Relaxed structures: P4/nmm LaOF(101) on I4/mmm Li2CN2(101)

3 cells of LaOF(101) on 5 of Li2CN2(101), with [10-1] along [1-3-1]; the film is strained by +3.5% and −3.6% in the plane and +0.4% along its normal. The learned potential PET-MAD placed the film on the substrate, for up to three pairs of terminations. DFT then relaxed up to 6 Å on each side of the interface, with the rest of the substrate held and the rest of the film rigid, and the same atoms of each slab alone.

The interface (30 C, 36 F, 36 La, 60 Li, 60 N and 36 O atoms), relaxed in r2SCAN+rVV10:
258
Lattice="5.4528 4.7268 0 -7.2704 9.4536 0 0 0 51.84" pbc="T T F"
Li -1.818 4.276 6.742
Li 1.818 4.276 6.742
Li -3.635 9.003 6.742
Li 0 9.003 6.742
Li -1.818 13.73 6.742
N 0.003 3.525 7.033
N 3.638 3.525 7.033
N -5.45 8.252 7.033
N -1.815 8.252 7.033
N 1.82 8.251 7.033
C 0.001 2.38 7.46
C -5.452 7.107 7.46
C -1.817 7.107 7.46
C 1.819 7.107 7.46
C -3.634 11.834 7.46
N 0 1.228 7.894
N -1.818 5.955 7.894
N 1.818 5.955 7.894
N -3.635 10.682 7.894
N 0 10.682 7.894
Li -3.634 5.126 8.296
Li 0.001 5.126 8.296
Li 3.636 5.126 8.296
Li -5.452 9.853 8.296
Li -1.817 9.853 8.296
Li -0.003 1.141 9.956
Li -1.82 5.868 9.956
Li 1.815 5.868 9.956
Li -3.638 10.595 9.956
Li -0.003 10.594 9.956
N -3.637 4.997 10.348
N -0.002 4.997 10.348
N 3.634 4.996 10.348
N -5.454 9.723 10.348
N -1.819 9.723 10.348
C -0.001 3.862 10.808
C 3.634 3.862 10.808
C -5.454 8.589 10.808
C -1.819 8.589 10.808
C 1.817 8.589 10.808
N 0 2.726 11.269
N -5.453 7.453 11.269
N -1.818 7.453 11.269
N 1.818 7.453 11.269
N -3.635 12.18 11.269
Li 1.818 1.848 11.635
Li -3.635 6.575 11.635
Li 0 6.575 11.635
Li 3.635 6.575 11.635
Li -1.818 11.302 11.635
Li 0 2.547 13.312
Li -5.453 7.274 13.312
Li -1.818 7.274 13.312
Li 1.818 7.274 13.312
Li -3.635 12.001 13.312
N 1.818 1.669 13.678
N -3.635 6.396 13.678
N 0 6.396 13.678
N 3.635 6.396 13.678
N -1.818 11.122 13.678
C -3.635 5.26 14.151
C 0 5.26 14.151
C 3.635 5.26 14.151
C -5.453 9.987 14.151
C -1.818 9.987 14.151
N 0 4.124 14.624
N 3.635 4.124 14.624
N -5.453 8.851 14.624
N -1.818 8.851 14.624
N 1.818 8.851 14.624
Li -1.818 3.246 14.99
Li 1.818 3.246 14.99
Li -3.635 7.973 14.99
Li 0 7.973 14.99
Li -1.818 12.7 14.99
Li 0 3.945 16.668
Li 3.635 3.945 16.668
Li -5.453 8.672 16.668
Li -1.818 8.672 16.668
Li 1.818 8.672 16.668
N -1.818 3.067 17.034
N 1.818 3.067 17.034
N -3.635 7.794 17.034
N 0 7.794 17.034
N -1.818 12.52 17.034
C 1.818 1.931 17.507
C -3.635 6.658 17.507
C 0 6.658 17.507
C 3.635 6.658 17.507
C -1.818 11.385 17.507
N -3.635 5.522 17.98
N 0 5.522 17.98
N 3.635 5.522 17.98
N -5.453 10.249 17.98
N -1.818 10.249 17.98
Li -1.818 4.644 18.346
Li 1.818 4.644 18.346
Li -3.635 9.371 18.346
Li 0 9.371 18.346
Li -1.818 14.098 18.346
Li -3.635 5.343 20.024
Li 0 5.343 20.024
Li 3.635 5.343 20.024
Li -5.453 10.07 20.024
Li -1.818 10.07 20.024
N -1.825 4.455 20.357
N 1.812 4.483 20.354
N -3.626 9.194 20.431
N 0.007 9.199 20.43
N -1.818 13.926 20.386
C -1.841 3.324 20.829
C 1.813 3.351 20.825
C -0.037 8.048 20.863
C -3.602 8.061 20.912
C -1.776 12.801 20.876
N 1.815 2.218 21.299
N -0.078 6.9 21.293
N 3.597 6.92 21.305
N -3.582 6.93 21.39
N -1.739 11.676 21.368
Li -0.017 1.368 21.641
Li 1.771 6.073 21.62
Li -1.841 5.936 21.735
Li -3.605 10.859 21.678
Li 0.065 10.791 21.774
Li 1.776 2.132 23.348
Li -0.102 6.646 23.322
Li 3.537 6.725 23.335
Li -1.726 11.661 23.448
Li -3.443 6.803 23.515
N -0.033 1.214 23.635
N 1.764 5.721 23.57
N -3.615 10.88 23.721
N -1.803 5.606 23.806
N 0.107 10.802 23.976
C 0.193 9.572 24.111
C -3.548 9.716 24.112
C 0.017 0.136 24.215
C 1.691 4.667 24.179
N 0.214 8.362 24.26
C -1.912 4.514 24.355
N -3.462 8.566 24.526
N 1.634 3.602 24.801
N -1.753 13.243 24.814
N -2.007 3.402 24.895
Li -0.15 2.639 25.05
Li 1.616 7.152 24.994
Li -5.279 7.849 25.021
Li -3.639 12.392 25.046
Li -1.578 8.552 25.069
O 1.276 6.136 26.688
F -0.131 2.013 26.797
O -1.26 9.02 26.835
F -5.08 8.156 26.873
O -3.65 12.159 26.882
F -2.631 5.269 27.119
La 1.698 3.821 27.438
La -0.721 6.856 27.598
La -3.218 9.969 27.591
La 3.021 7.464 27.677
La 0.513 10.467 27.749
La -1.891 13.615 27.677
O 3.366 5.178 28.392
F -0.487 4.397 28.473
O 0.919 8.27 28.506
F -5.462 10.586 28.486
O -1.527 11.383 28.481
F -3.018 7.569 28.557
F 1.639 3.527 30.064
F -0.8 6.656 30.104
O 3.143 7.499 30.078
F -3.244 9.832 30.116
O 0.68 10.616 30.094
O -1.757 13.761 30.085
La 3.506 5.245 30.804
La 1.099 8.387 30.862
La -1.353 11.539 30.854
La -5.507 10.477 31.041
La -0.631 4.174 31.056
La -3.076 7.326 31.058
O -0.254 1.934 31.792
O -2.678 5.085 31.792
F 1.255 5.891 31.785
O -5.101 8.237 31.792
F -1.168 9.042 31.785
F -3.592 12.193 31.785
O -0.526 4.291 33.441
F 3.417 5.064 33.45
O -2.95 7.443 33.441
F 0.994 8.215 33.45
O -5.373 10.594 33.441
F -1.43 11.366 33.45
La -0.134 2.041 34.178
La -2.558 5.192 34.178
La -4.981 8.344 34.178
La 1.146 5.736 34.391
La -1.277 8.888 34.391
La -3.701 12.039 34.391
O 1.539 3.489 35.13
O -0.884 6.64 35.13
F 3.049 7.446 35.124
O -3.308 9.791 35.13
F 0.626 10.597 35.124
F -1.798 13.748 35.124
F -0.242 1.892 36.788
F -2.666 5.043 36.788
O 1.267 5.846 36.779
F -5.089 8.194 36.788
O -1.156 8.998 36.779
O -3.58 12.149 36.779
La 1.659 3.596 37.516
La -0.764 6.747 37.516
La -3.188 9.898 37.516
La 2.94 7.291 37.729
La 0.517 10.442 37.729
La -1.907 13.594 37.729
F -0.61 4.274 38.462
O 3.333 5.044 38.469
F -3.034 7.425 38.462
O 0.91 8.195 38.469
F -5.457 10.576 38.462
O -1.514 11.346 38.469
F 1.551 3.447 40.127
F -0.872 6.598 40.127
O 3.061 7.401 40.118
F -3.296 9.749 40.127
O 0.637 10.552 40.118
O -1.786 13.704 40.118
La 3.458 5.162 40.862
La 1.035 8.313 40.862
La -1.389 11.464 40.862
La -0.702 4.101 41.068
La -3.126 7.252 41.068
La -5.549 10.403 41.068
O -0.304 1.868 41.825
O -2.727 5.019 41.825
F 1.184 5.815 41.829
O -5.151 8.17 41.825
F -1.24 8.966 41.829
F -3.663 12.117 41.829
O -0.54 4.213 43.424
F 3.382 4.972 43.401
O -2.964 7.365 43.424
F 0.959 8.123 43.401
O -5.387 10.516 43.424
F -1.465 11.274 43.401
La -0.153 1.983 44.193
La -2.576 5.134 44.193
La -5 8.285 44.193
La 1.115 5.598 44.39
La -1.308 8.749 44.39
La -3.732 11.9 44.39
O 1.565 3.391 45.093
O -0.859 6.542 45.093
F 3.034 7.337 45.071
O -3.282 9.693 45.093
F 0.611 10.489 45.071
F -1.813 13.64 45.071

The strained slab of P4/nmm LaOF(101) alone (36 F, 36 La and 36 O atoms), relaxed in r2SCAN+rVV10:
108
Lattice="5.4528 4.7268 0 -7.2704 9.4536 0 0 0 32" pbc="T T F"
F -0.21 2.013 6.902
F -2.633 5.165 6.902
O 1.23 5.939 6.88
F -5.057 8.316 6.902
O -1.194 9.09 6.88
O -3.617 12.241 6.88
La 1.686 3.736 7.583
La -0.737 6.887 7.583
La -3.161 10.038 7.583
La 2.965 7.356 7.767
La 0.541 10.507 7.767
La -1.882 13.658 7.767
O 3.353 5.128 8.526
O 0.929 8.28 8.526
O -1.494 11.431 8.526
F -0.576 4.369 8.551
F -2.999 7.52 8.551
F -5.423 10.671 8.551
F 1.621 3.523 10.129
F -0.802 6.674 10.129
O 3.114 7.471 10.131
F -3.226 9.825 10.129
O 0.691 10.622 10.131
O -1.733 13.774 10.131
La 3.508 5.235 10.892
La 1.085 8.387 10.892
La -1.339 11.538 10.892
La -0.646 4.177 11.092
La -3.07 7.328 11.092
La -5.493 10.479 11.092
O -0.253 1.935 11.837
O -2.676 5.087 11.837
F 1.257 5.892 11.831
O -5.099 8.238 11.837
F -1.167 9.043 11.831
F -3.59 12.195 11.831
O -0.525 4.293 13.486
F 3.419 5.065 13.495
O -2.948 7.444 13.486
F 0.995 8.216 13.495
O -5.372 10.595 13.486
F -1.428 11.367 13.495
La -0.133 2.042 14.223
La -2.556 5.194 14.223
La -4.98 8.345 14.223
La 1.148 5.738 14.436
La -1.275 8.889 14.436
La -3.699 12.04 14.436
O 1.541 3.49 15.176
O -0.882 6.641 15.176
F 3.051 7.447 15.169
O -3.306 9.793 15.176
F 0.627 10.598 15.169
F -1.796 13.749 15.169
F -0.24 1.893 16.833
F -2.664 5.044 16.833
O 1.269 5.848 16.824
F -5.087 8.195 16.833
O -1.155 8.999 16.824
O -3.578 12.15 16.824
La 1.661 3.597 17.561
La -0.762 6.748 17.561
La -3.186 9.9 17.561
La 2.942 7.292 17.774
La 0.518 10.444 17.774
La -1.905 13.595 17.774
F -0.609 4.275 18.507
O 3.335 5.045 18.514
F -3.032 7.426 18.507
O 0.911 8.196 18.514
F -5.455 10.578 18.507
O -1.512 11.348 18.514
F 1.553 3.448 20.172
F -0.87 6.599 20.172
O 3.062 7.402 20.163
F -3.294 9.75 20.172
O 0.639 10.554 20.163
O -1.784 13.705 20.163
La 3.46 5.163 20.908
La 1.036 8.314 20.908
La -1.387 11.465 20.908
La -0.7 4.102 21.113
La -3.124 7.253 21.113
La -5.547 10.405 21.113
O -0.302 1.869 21.87
O -2.725 5.02 21.87
F 1.185 5.816 21.874
O -5.149 8.171 21.87
F -1.238 8.967 21.874
F -3.662 12.118 21.874
F 3.384 4.973 23.446
F 0.96 8.124 23.446
F -1.463 11.276 23.446
O -0.538 4.215 23.469
O -2.962 7.366 23.469
O -5.385 10.517 23.469
La -0.151 1.984 24.238
La -2.575 5.135 24.238
La -4.998 8.287 24.238
La 1.117 5.599 24.435
La -1.306 8.75 24.435
La -3.73 11.901 24.435
O 1.567 3.392 25.138
O -0.857 6.543 25.138
F 3.036 7.339 25.116
O -3.28 9.695 25.138
F 0.613 10.49 25.116
F -1.811 13.641 25.116
